Relaxed structures from a DFT study of these cases:
- an O vacancy with added H near the interface of nitrided SiO2 on the polar faces of 4H-SiC
- an O vacancy near the interface of nitrided SiO2 on the polar faces of 4H-SiC

They can include metastable forms and reference structures, such as a clean host or a free molecule. Learned potentials proposed many of the starting structures, and made any amorphous part.

A periodic cell (C83H4N13O61Si122, charge -1), relaxed in r2SCAN:
283
Lattice="11.0972 0 0 -0.4268 11.089 0 -0.4669 -0.38 26.8402" pbc="T T T"
C 7.988 0.704 0.542
C 2.03 2.059 0.712
C 3.289 7.289 0.692
C 0.211 7.947 0.681
C 10.134 2.938 0.795
C 6.343 6.515 0.754
N 5.007 1.377 0.921
C 1.219 5.058 0.863
N 8.377 8.786 0.883
N 5.408 9.566 0.863
N 2.451 10.249 0.938
N 10.546 10.97 0.894
N 7.097 3.608 0.967
N 4.196 4.284 0.97
N 9.253 5.823 1.001
Si 9.731 1.135 1.309
Si 5.03 7.853 1.281
Si 1.996 8.551 1.331
Si 10.048 9.288 1.294
Si 7.106 10.008 1.253
Si 1.579 0.324 1.36
Si 6.683 1.903 1.351
Si 3.76 2.588 1.364
Si 0.767 3.332 1.426
Si 8.779 4.135 1.429
Si 5.844 4.776 1.436
Si 2.947 5.515 1.426
Si 8.051 7.075 1.403
Si 4.141 10.758 1.361
Si -0.156 6.249 1.464
C 1.579 0.378 3.247
C 9.685 1.133 3.21
C 6.711 1.857 3.239
C 4.995 7.773 3.194
C 1.993 8.497 3.225
C 10.127 9.239 3.205
C 7.13 10.029 3.18
C 4.143 10.733 3.246
C 3.714 2.591 3.256
C 0.747 3.333 3.289
C 8.833 4.087 3.294
C 5.857 4.828 3.299
C 2.884 5.564 3.291
C -0.118 6.287 3.312
C 7.982 7.057 3.274
Si 8.838 10.487 3.846
Si 6.277 0.14 3.878
Si 3.288 0.869 3.892
Si 0.301 1.604 3.886
Si 8.408 2.352 3.89
Si 5.427 3.089 3.9
Si 2.454 3.829 3.913
Si 10.548 4.561 3.922
Si 7.558 5.328 3.921
Si 4.584 6.063 3.905
Si 1.592 6.787 3.907
Si 9.691 7.538 3.905
Si 6.701 8.298 3.859
Si 3.711 9.006 3.863
Si 0.722 9.739 3.873
C 8.836 10.48 5.749
C 6.275 0.138 5.776
C 3.289 0.873 5.782
C 0.299 1.607 5.774
C 8.412 2.35 5.779
C 5.432 3.093 5.785
C 2.446 3.834 5.793
C 10.549 4.569 5.797
C 7.558 5.324 5.798
C 4.58 6.063 5.788
C 1.588 6.791 5.793
C 9.689 7.538 5.787
C 6.695 8.283 5.764
C 3.711 9.004 5.766
C 0.726 9.737 5.768
Si 1.58 0.371 6.4
Si 9.689 1.11 6.397
Si 6.707 1.859 6.418
Si 3.726 2.601 6.411
Si 0.734 3.335 6.411
Si 8.834 4.083 6.408
Si 5.852 4.823 6.421
Si 2.875 5.563 6.415
Si -0.127 6.304 6.41
Si 7.978 7.05 6.416
Si 4.994 7.785 6.415
Si 2.007 8.514 6.42
Si 10.117 9.259 6.412
Si 7.128 10 6.406
Si 4.14 10.729 6.411
C 1.581 0.367 8.277
C 9.688 1.105 8.271
C 6.705 1.863 8.302
C 3.729 2.605 8.284
C 0.732 3.337 8.287
C 8.827 4.089 8.274
C 5.846 4.822 8.303
C 2.876 5.563 8.29
C -0.132 6.31 8.28
C 7.979 7.047 8.302
C 4.99 7.779 8.303
C 2.004 8.514 8.313
C 10.118 9.263 8.3
C 7.126 9.998 8.296
C 4.137 10.727 8.301
Si -0.12 -0.102 8.946
Si 7.987 0.633 8.944
Si 4.994 1.368 8.938
Si 2.031 2.081 8.892
Si 10.088 2.836 8.879
Si 7.131 3.595 8.939
Si 4.143 4.328 8.949
Si 1.16 5.095 8.893
Si 9.268 5.807 8.931
Si 6.271 6.548 8.941
Si 8.411 8.774 8.94
Si 5.419 9.498 8.944
Si 3.284 7.281 8.954
Si 0.289 8.024 8.952
Si 2.427 10.238 8.955
C 2.04 2.071 10.749
C 10.08 2.832 10.724
C -0.116 -0.09 10.845
C 7.986 0.638 10.835
C 4.987 1.369 10.821
C 7.137 3.605 10.823
C 1.161 5.105 10.752
C 9.272 5.804 10.817
C 6.273 6.548 10.832
C 8.413 8.782 10.827
C 5.412 9.487 10.84
C 4.144 4.33 10.854
C 3.274 7.271 10.855
C 0.277 8.021 10.854
C 2.42 10.232 10.863
Si 0.722 3.332 11.163
Si 7.995 7.046 11.43
Si 1.582 0.398 11.51
Si 9.695 1.153 11.497
Si 6.703 1.885 11.453
Si 3.702 2.6 11.466
Si 8.864 4.063 11.461
Si 5.867 4.824 11.48
Si 2.84 5.541 11.492
Si -0.128 6.279 11.489
Si 4.981 7.754 11.486
Si 1.979 8.498 11.488
Si 10.115 9.287 11.484
Si 7.121 10.006 11.457
Si 4.138 10.732 11.459
C 0.723 3.323 12.886
C 6.659 1.896 13.285
C 8.903 4.065 13.341
C 8.002 7.055 13.286
C 7.106 10.012 13.338
C 9.716 1.169 13.389
C 3.678 2.616 13.377
C 5.903 4.837 13.391
C 2.82 5.504 13.429
C -0.128 6.259 13.441
C 4.958 7.722 13.4
C 1.965 8.49 13.372
C 10.108 9.313 13.382
C 4.137 10.713 13.353
C 1.594 0.42 13.499
Si 6.268 0.191 13.888
Si 0.334 1.833 13.918
Si 2.197 3.736 13.898
Si -0.4 4.385 13.894
Si 7.676 5.323 13.921
Si 6.698 8.252 13.941
Si 3.681 8.985 13.925
Si 3.336 0.89 14.008
Si 5.424 3.126 13.976
Si 4.551 5.965 14.049
Si 9.674 7.589 13.955
Si 8.796 10.562 14.001
Si 1.563 6.737 14.081
Si 0.706 9.75 14.068
Si 8.382 2.379 14.174
C 0.722 3.308 15.204
H 6.705 8.231 15.421
O 7.935 5.473 15.544
O 3.666 0.956 15.638
H 7.168 1.282 15.618
O 3.484 8.951 15.553
O 8.562 10.6 15.619
N 6.386 0.523 15.659
O 4.547 5.698 15.697
N 9.507 7.775 15.673
N 5.367 3.126 15.752
N 0.73 9.443 15.823
N 1.631 6.809 15.866
Si 5.058 1.506 16.303
H 0.705 3.289 16.293
Si 2.126 8.455 16.297
Si 8.977 6.329 16.435
Si 5.013 4.518 16.731
O 10.349 5.452 16.716
Si -0.638 8.799 16.699
Si 7.199 10.378 16.685
Si 0.601 6.272 17.172
O 7.822 0.623 17.738
O 6.116 5.192 17.721
O 0.028 7.702 17.722
O 3.922 3.943 17.839
O 8.226 6.776 17.77
O 2.591 8.461 17.827
O 4.902 1.523 17.919
O 9.775 9.698 17.87
Si 6.881 6.352 18.542
O 1.159 5.672 18.602
O 0.308 0.664 18.85
Si 4.007 2.606 18.762
O 5.958 7.658 18.78
O 2.528 2.01 19.006
Si 10.019 10.498 19.244
Si 7.624 0.368 19.304
Si 2.474 8.865 19.371
O 2.106 10.441 19.418
Si 1.74 0.753 19.599
O 6.022 10.345 19.573
Si 5.534 8.812 19.834
O 9.037 -0.185 19.859
O 7.45 5.769 19.936
Si 0.685 6.389 20.016
O 3.935 8.747 20.035
O 7.439 1.779 20.09
O 10.147 6.226 20.129
O 1.424 7.851 20.094
O 4.649 2.824 20.224
O -0.359 9.816 20.575
Si 8.816 5.523 20.762
O 8.964 3.9 20.916
O 1.422 0.877 21.202
O 6.18 8.357 21.248
Si 7.939 2.706 21.328
O 1.204 5.66 21.379
Si 5.152 2.62 21.74
Si 0.217 10.675 21.843
O 6.573 3.381 21.91
O 5.456 1.075 22.155
O 8.566 6.176 22.215
O 7.611 10.361 22.179
O 8.645 1.797 22.477
Si 6.596 9.173 22.56
O 10.532 0.025 22.8
O 4.007 3.118 22.756
O 1.275 9.901 22.804
Si 8.97 0.297 22.995
Si 1.302 5.783 22.98
O 5.317 9.822 23.299
O 2.347 6.927 23.44
Si 5.286 0.255 23.54
O 1.845 4.374 23.53
Si 7.728 6.601 23.506
O 7.322 8.152 23.541
O 6.401 5.683 23.666
O -0.091 6.12 23.722
O 3.721 0.243 23.863
Si 3.191 3.659 24.03
Si 2.051 10.36 24.155
O 8.609 0.008 24.569
O 4.595 7.309 24.683
O 6.134 0.899 24.784
O 4.197 4.676 24.786
Si 5.3 5.853 24.826
O 8.642 6.491 24.816
Si 3 7.525 24.783
O 2.599 9.064 24.927
O 1.519 0.124 25.131
O 2.646 2.535 25.06
Si 10.141 6.038 25.088
O -0.051 2.14 25.204
O 8.278 2.371 25.341
Si 7.6 0.873 25.509
O 10.015 4.456 25.459
Si 1.429 1.647 25.678
Si 9.744 2.903 25.818
O 2.531 6.706 26.113
O -0.282 7.143 26.109
O 6.133 5.861 26.204
H 0.799 4.682 26.613

A periodic cell (C83H4N13O61Si122, net moment 1 μB), relaxed in r2SCAN:
283
Lattice="11.0972 0 0 -0.4268 11.089 0 -0.4669 -0.38 26.8402" pbc="T T T"
C 7.988 0.705 0.543
C 2.03 2.059 0.713
C 3.29 7.29 0.693
C 0.212 7.947 0.682
C 10.134 2.939 0.795
C 6.344 6.515 0.754
N 5.007 1.378 0.923
C 1.22 5.058 0.864
N 8.377 8.787 0.884
N 5.408 9.567 0.864
N 2.452 10.25 0.94
N 10.546 10.971 0.895
N 7.098 3.608 0.969
N 4.196 4.285 0.972
N 9.254 5.824 1.004
Si 9.731 1.135 1.306
Si 6.683 1.903 1.349
Si 5.031 7.854 1.278
Si 1.997 8.551 1.33
Si 10.049 9.289 1.291
Si 7.106 10.009 1.25
Si 1.579 0.325 1.358
Si 3.76 2.589 1.361
Si 0.767 3.332 1.424
Si 8.78 4.135 1.427
Si 5.845 4.777 1.434
Si 2.948 5.515 1.425
Si 8.052 7.076 1.401
Si 4.141 10.758 1.359
Si -0.155 6.25 1.463
C 1.579 0.379 3.248
C 9.685 1.134 3.211
C 6.711 1.857 3.241
C 4.996 7.774 3.196
C 1.994 8.498 3.227
C 10.128 9.239 3.207
C 7.131 10.03 3.182
C 4.144 10.734 3.247
C 3.714 2.592 3.258
C 0.748 3.334 3.291
C 8.833 4.088 3.296
C 5.858 4.828 3.3
C 2.885 5.564 3.292
C -0.117 6.288 3.314
C 7.982 7.057 3.276
Si 8.839 10.487 3.842
Si 6.278 0.141 3.875
Si 3.288 0.87 3.889
Si 0.301 1.605 3.883
Si 8.409 2.353 3.886
Si 5.428 3.09 3.897
Si 2.455 3.829 3.911
Si 10.549 4.561 3.919
Si 7.559 5.329 3.918
Si 4.585 6.064 3.902
Si 1.593 6.787 3.904
Si 9.692 7.539 3.902
Si 6.701 8.299 3.856
Si 3.712 9.007 3.86
Si 0.723 9.739 3.87
C 6.276 0.139 5.778
C 3.29 0.874 5.785
C 0.3 1.608 5.776
C 8.413 2.351 5.781
C 5.433 3.094 5.786
C 2.448 3.835 5.795
C 10.55 4.57 5.799
C 7.559 5.325 5.799
C 4.581 6.064 5.79
C 1.589 6.792 5.794
C 9.69 7.538 5.789
C 6.696 8.284 5.766
C 3.712 9.005 5.769
C 0.727 9.738 5.77
C 8.837 10.481 5.751
Si 1.581 0.371 6.396
Si 9.69 1.111 6.39
Si 6.707 1.86 6.412
Si 3.727 2.601 6.407
Si 0.736 3.336 6.405
Si 8.834 4.084 6.402
Si 5.852 4.825 6.416
Si 2.876 5.564 6.411
Si -0.126 6.305 6.405
Si 7.979 7.052 6.411
Si 4.995 7.785 6.412
Si 2.008 8.515 6.416
Si 10.118 9.26 6.407
Si 7.129 10 6.401
Si 4.141 10.73 6.407
C 1.583 0.368 8.279
C 9.689 1.106 8.272
C 6.706 1.864 8.304
C 3.731 2.606 8.288
C 0.735 3.338 8.288
C 8.828 4.09 8.276
C 5.847 4.824 8.305
C 2.877 5.564 8.291
C -0.131 6.311 8.282
C 7.981 7.048 8.305
C 4.992 7.78 8.305
C 2.005 8.515 8.316
C 10.119 9.264 8.303
C 7.126 9.998 8.298
C 4.138 10.729 8.306
Si -0.119 -0.102 8.936
Si 7.987 0.632 8.933
Si 4.995 1.369 8.934
Si 2.033 2.082 8.887
Si 10.093 2.838 8.868
Si 7.131 3.597 8.93
Si 4.143 4.33 8.944
Si 1.162 5.097 8.889
Si 9.269 5.809 8.923
Si 6.272 6.549 8.938
Si 0.291 8.025 8.947
Si 8.412 8.775 8.935
Si 5.419 9.498 8.941
Si 3.285 7.282 8.95
Si 2.428 10.238 8.95
C 10.084 2.835 10.722
C -0.114 -0.092 10.846
C 7.987 0.637 10.835
C 4.989 1.37 10.832
C 2.042 2.072 10.751
C 7.137 3.605 10.826
C 1.162 5.108 10.753
C 9.274 5.808 10.82
C 6.273 6.549 10.834
C 8.413 8.783 10.83
C 5.411 9.488 10.843
C 4.145 4.332 10.856
C 3.274 7.273 10.857
C 0.278 8.023 10.857
C 2.42 10.233 10.865
Si 0.729 3.336 11.159
Si 6.7 1.882 11.431
Si 8.867 4.073 11.429
Si 7.992 7.049 11.428
Si 1.586 0.399 11.505
Si 9.704 1.147 11.458
Si 3.702 2.604 11.463
Si 5.864 4.827 11.477
Si 2.841 5.544 11.49
Si -0.122 6.282 11.487
Si 4.98 7.753 11.484
Si 1.981 8.499 11.487
Si 10.115 9.284 11.482
Si 7.119 10.001 11.454
Si 4.137 10.729 11.458
C 0.728 3.327 12.885
C 6.667 1.894 13.303
C 8.906 4.072 13.34
C 8.003 7.057 13.289
C 7.104 10.009 13.342
C 9.723 1.165 13.38
C 3.683 2.616 13.38
C 5.903 4.837 13.396
C 2.821 5.507 13.431
C -0.128 6.26 13.446
C 4.957 7.722 13.402
C 1.964 8.492 13.374
C 10.107 9.317 13.386
C 4.135 10.716 13.357
C 1.589 0.421 13.498
Si 6.26 0.171 13.902
Si 0.356 1.842 13.92
Si 8.396 2.375 13.918
Si 2.205 3.743 13.897
Si -0.377 4.394 13.902
Si 7.665 5.338 13.924
Si 6.693 8.247 13.945
Si 3.679 8.984 13.929
Si 3.328 0.891 14.009
Si 5.413 3.138 13.992
Si 9.675 7.591 13.961
Si 8.791 10.548 13.999
Si 4.547 5.968 14.055
Si 1.565 6.741 14.09
Si 0.709 9.748 14.074
C 0.73 3.31 15.207
H 6.705 8.225 15.425
O 7.958 5.452 15.542
O 3.628 0.966 15.643
O 3.488 8.956 15.556
O 8.556 10.666 15.612
N 6.325 0.493 15.671
H 7.091 1.187 15.728
O 4.546 5.688 15.698
N 9.502 7.783 15.677
N 5.383 3.117 15.763
N 0.734 9.441 15.824
N 1.637 6.811 15.871
Si 5.015 1.504 16.319
H 0.719 3.29 16.297
Si 2.133 8.456 16.306
Si 8.983 6.331 16.442
Si 5.011 4.518 16.746
O 10.357 5.456 16.711
Si -0.627 8.795 16.706
Si 7.262 10.323 16.724
Si 0.61 6.271 17.184
O 7.821 0.604 17.73
O 6.121 5.19 17.722
O 0.03 7.7 17.727
O 3.915 3.94 17.838
O 8.219 6.777 17.765
O 2.592 8.463 17.834
O 4.877 1.52 17.928
O 9.771 9.703 17.859
O 1.164 5.67 18.608
Si 6.879 6.354 18.552
O 0.303 0.66 18.846
Si 3.991 2.61 18.781
O 5.952 7.66 18.776
O 2.511 2.018 19.012
Si 10.019 10.493 19.248
Si 7.619 0.366 19.309
Si 2.47 8.868 19.381
O 2.104 10.445 19.416
O 6.015 10.34 19.549
Si 1.731 0.754 19.607
O 9.03 -0.198 19.849
Si 5.529 8.809 19.84
O 7.454 5.773 19.938
Si 0.687 6.385 20.029
O 3.931 8.748 20.041
O 7.441 1.782 20.078
O 10.148 6.223 20.126
O 1.42 7.85 20.094
O 4.644 2.829 20.23
O -0.36 9.812 20.573
Si 8.819 5.522 20.769
O 8.964 3.898 20.906
O 1.411 0.874 21.205
O 6.184 8.36 21.245
Si 7.94 2.706 21.326
O 1.208 5.657 21.386
Si 5.151 2.622 21.75
Si 0.213 10.669 21.849
O 6.574 3.382 21.904
O 5.458 1.076 22.155
O 8.57 6.173 22.219
O 7.603 10.367 22.171
O 8.645 1.795 22.47
Si 6.596 9.175 22.562
O 10.525 0.016 22.799
O 4.007 3.121 22.762
O 1.274 9.897 22.804
Si 8.964 0.296 22.996
Si 1.305 5.783 22.99
O 5.314 9.821 23.297
O 2.352 6.927 23.442
Si 5.283 0.254 23.54
O 1.845 4.373 23.539
Si 7.73 6.602 23.511
O 7.328 8.155 23.538
O 6.402 5.686 23.667
O -0.09 6.122 23.724
O 3.718 0.244 23.857
Si 3.193 3.66 24.039
Si 2.05 10.359 24.157
O 8.602 0.005 24.566
O 4.599 7.311 24.689
O 6.13 0.899 24.785
O 4.2 4.677 24.792
Si 5.302 5.854 24.828
O 8.643 6.495 24.82
Si 3.003 7.526 24.786
O 2.602 9.066 24.929
O 1.518 0.124 25.13
O 2.65 2.533 25.066
Si 10.142 6.04 25.091
O -0.051 2.141 25.204
O 8.278 2.37 25.34
Si 7.597 0.874 25.509
O 10.014 4.457 25.461
Si 1.429 1.647 25.678
Si 9.744 2.903 25.816
O 2.531 6.707 26.115
O -0.28 7.143 26.112
O 6.138 5.861 26.206
H 0.799 4.682 26.614

A periodic cell (C83H4N13O61Si122, charge +1), relaxed in r2SCAN:
283
Lattice="11.0972 0 0 -0.4268 11.089 0 -0.4669 -0.38 26.8402" pbc="T T T"
C 7.985 0.699 0.545
C 2.025 2.056 0.716
C 3.285 7.287 0.699
C 0.207 7.946 0.693
C 10.127 2.938 0.799
C 6.34 6.513 0.759
N 5.004 1.374 0.928
C 1.213 5.056 0.867
N 8.373 8.783 0.893
N 5.404 9.563 0.871
N 2.448 10.247 0.946
N 10.542 10.968 0.902
N 7.093 3.604 0.976
N 4.192 4.281 0.977
N 9.249 5.821 1.013
Si 9.728 1.133 1.308
Si 5.026 7.85 1.283
Si 1.992 8.548 1.336
Si 10.045 9.286 1.298
Si 7.102 10.004 1.255
Si 1.575 0.321 1.361
Si 6.679 1.899 1.352
Si 3.756 2.585 1.363
Si 0.762 3.329 1.427
Si 8.775 4.132 1.433
Si 5.841 4.774 1.437
Si 2.943 5.512 1.427
Si 8.048 7.073 1.407
Si 4.138 10.754 1.363
Si -0.16 6.247 1.47
C 9.682 1.129 3.217
C 6.709 1.852 3.247
C 4.992 7.769 3.203
C 1.991 8.493 3.235
C 10.124 9.235 3.216
C 7.128 10.024 3.19
C 1.576 0.374 3.254
C 3.711 2.587 3.263
C 0.744 3.329 3.297
C 8.83 4.083 3.304
C 5.854 4.824 3.306
C 2.881 5.559 3.298
C -0.121 6.283 3.323
C 7.979 7.053 3.284
C 4.141 10.729 3.254
Si 8.836 10.482 3.846
Si 6.275 0.135 3.878
Si 3.285 0.865 3.892
Si 0.298 1.6 3.885
Si 8.405 2.348 3.89
Si 5.425 3.085 3.899
Si 2.452 3.824 3.913
Si 10.546 4.556 3.924
Si 7.555 5.324 3.923
Si 4.582 6.058 3.905
Si 1.59 6.782 3.909
Si 9.689 7.534 3.907
Si 6.698 8.293 3.86
Si 3.709 9.001 3.864
Si 0.72 9.734 3.874
C 6.274 0.132 5.785
C 3.289 0.867 5.792
C 0.299 1.601 5.782
C 8.411 2.345 5.788
C 5.43 3.087 5.793
C 2.446 3.828 5.802
C 10.547 4.563 5.808
C 7.556 5.318 5.808
C 4.579 6.057 5.798
C 1.586 6.785 5.803
C 9.687 7.531 5.798
C 6.694 8.276 5.775
C 3.71 8.998 5.777
C 0.726 9.731 5.778
C 8.835 10.474 5.759
Si 1.58 0.365 6.397
Si 9.688 1.104 6.391
Si 6.705 1.853 6.413
Si 3.726 2.594 6.409
Si 0.735 3.329 6.407
Si 8.832 4.078 6.405
Si 5.85 4.818 6.419
Si 2.874 5.557 6.414
Si -0.129 6.298 6.41
Si 7.978 7.044 6.416
Si 4.993 7.778 6.415
Si 2.006 8.507 6.419
Si 10.116 9.252 6.409
Si 7.127 9.992 6.403
Si 4.139 10.723 6.409
C 1.583 0.36 8.285
C 9.689 1.099 8.28
C 6.704 1.855 8.312
C 3.731 2.597 8.296
C 0.735 3.33 8.297
C 8.826 4.082 8.286
C 5.847 4.815 8.315
C 2.876 5.556 8.3
C -0.134 6.302 8.294
C 7.98 7.038 8.318
C 4.991 7.771 8.314
C 2.004 8.505 8.325
C 10.118 9.254 8.312
C 7.126 9.988 8.306
C 4.138 10.721 8.315
Si -0.117 -0.112 8.932
Si 7.985 0.622 8.929
Si 4.994 1.36 8.935
Si 2.033 2.074 8.889
Si 10.094 2.832 8.866
Si 7.129 3.587 8.932
Si 4.142 4.321 8.947
Si 1.163 5.089 8.893
Si 9.266 5.799 8.932
Si 6.271 6.541 8.943
Si 8.411 8.765 8.939
Si 5.418 9.488 8.944
Si 3.287 7.273 8.955
Si 0.291 8.015 8.95
Si 2.428 10.229 8.952
C 10.086 2.83 10.726
C 7.987 0.625 10.839
C 4.988 1.359 10.842
C 2.043 2.063 10.759
C 7.135 3.589 10.839
C 1.164 5.099 10.761
C 9.27 5.794 10.848
C 6.274 6.539 10.846
C 8.414 8.771 10.842
C -0.11 -0.103 10.851
C 4.146 4.323 10.864
C 3.278 7.265 10.869
C 0.278 8.01 10.867
C 5.412 9.478 10.853
C 2.42 10.222 10.871
Si 0.734 3.33 11.162
Si 9.71 1.136 11.426
Si 6.694 1.863 11.426
Si 8.863 4.058 11.429
Si 7.986 7.04 11.444
Si 1.591 0.389 11.505
Si 3.703 2.598 11.466
Si 5.862 4.819 11.481
Si 2.844 5.536 11.494
Si -0.12 6.269 11.495
Si 4.983 7.744 11.495
Si 1.983 8.488 11.492
Si 10.119 9.27 11.477
Si 7.118 9.987 11.453
Si 4.134 10.717 11.461
C 0.731 3.321 12.891
C 6.67 1.868 13.325
C 7.998 7.05 13.316
C 9.728 1.159 13.361
C 3.69 2.608 13.386
C 8.899 4.041 13.39
C 5.905 4.827 13.403
C 2.824 5.498 13.44
C 4.967 7.716 13.424
C 1.965 8.478 13.382
C 10.115 9.304 13.395
C 7.11 9.999 13.354
C 4.129 10.704 13.36
C 1.591 0.41 13.506
C -0.13 6.244 13.458
Si 8.39 2.334 13.814
Si 6.241 0.135 13.932
Si 0.375 1.835 13.919
Si 2.215 3.735 13.902
Si -0.364 4.38 13.923
Si 7.654 5.332 13.945
Si 3.679 8.972 13.939
Si 8.809 10.532 13.932
Si 3.332 0.884 14.017
Si 5.415 3.134 14.002
Si 9.678 7.575 13.971
Si 6.694 8.248 13.983
Si 4.549 5.959 14.064
Si 1.567 6.729 14.1
Si 0.723 9.736 14.085
C 0.736 3.293 15.218
H 8.313 2.07 15.496
H 6.708 8.254 15.465
O 3.642 0.978 15.645
O 7.968 5.435 15.559
O 3.493 8.946 15.564
O 8.573 10.77 15.585
N 6.285 0.401 15.691
O 4.559 5.673 15.705
N 9.507 7.78 15.681
N 5.424 3.102 15.768
N 0.742 9.428 15.832
N 1.638 6.796 15.878
Si 7.868 0.636 16.222
Si 5.044 1.483 16.316
H 0.732 3.271 16.308
Si 2.142 8.438 16.311
Si 8.996 6.324 16.45
O 10.367 5.447 16.717
Si -0.612 8.774 16.714
Si 5.029 4.505 16.751
Si 0.623 6.259 17.203
O 6.14 5.181 17.727
O 0.034 7.689 17.741
O 7.928 0.96 17.757
O 3.927 3.93 17.828
O 8.231 6.784 17.764
O 2.602 8.421 17.835
O 9.752 9.7 17.822
O 4.918 1.523 17.928
Si 6.881 6.369 18.54
O 1.171 5.662 18.625
O 5.96 7.698 18.671
O 0.295 0.656 18.803
Si 4.001 2.601 18.773
O 2.52 1.998 18.96
Si 10.02 10.486 19.212
Si 7.624 0.429 19.282
O 6.049 10.368 19.266
Si 2.479 8.865 19.372
O 2.079 10.431 19.367
Si 1.727 0.748 19.566
Si 5.552 8.866 19.723
O 9.012 -0.194 19.758
O 7.438 5.842 19.951
Si 0.692 6.386 20.046
O 3.966 8.811 19.991
O 7.405 1.772 20.131
O 10.148 6.235 20.119
O 1.446 7.846 20.105
O 4.63 2.825 20.229
O -0.384 9.823 20.553
Si 8.812 5.541 20.762
O 8.927 3.911 20.854
O 6.26 8.485 21.112
O 1.413 0.874 21.161
Si 7.918 2.738 21.351
O 1.195 5.656 21.403
Si 5.129 2.634 21.756
Si 0.208 10.685 21.828
O 6.546 3.409 21.91
O 7.605 10.45 22.137
O 5.448 1.089 22.152
O 8.583 6.142 22.231
O 8.651 1.855 22.494
Si 6.621 9.226 22.488
O 10.526 0.065 22.768
O 3.98 3.128 22.758
O 1.26 9.911 22.786
Si 8.971 0.346 22.999
Si 1.294 5.785 23.01
O 5.317 9.819 23.228
O 2.351 6.924 23.447
O 7.349 8.179 23.433
Si 5.28 0.243 23.526
Si 7.732 6.624 23.498
O 1.829 4.375 23.56
O 6.397 5.724 23.665
O -0.1 6.132 23.738
O 3.717 0.228 23.848
Si 3.184 3.668 24.049
Si 2.035 10.362 24.148
O 8.615 0.014 24.559
O 4.592 7.328 24.704
O 6.134 0.867 24.775
O 4.202 4.688 24.784
Si 5.299 5.871 24.833
O 8.634 6.551 24.816
Si 2.993 7.531 24.793
O 2.572 9.066 24.925
O 1.505 0.136 25.115
O 2.653 2.535 25.076
Si 10.122 6.055 25.099
O -0.054 2.165 25.208
O 8.267 2.365 25.348
Si 7.596 0.865 25.511
O 9.971 4.472 25.461
Si 1.423 1.655 25.679
Si 9.731 2.913 25.82
O 2.524 6.708 26.121
O -0.286 7.144 26.125
O 6.135 5.864 26.21
H 0.79 4.683 26.617
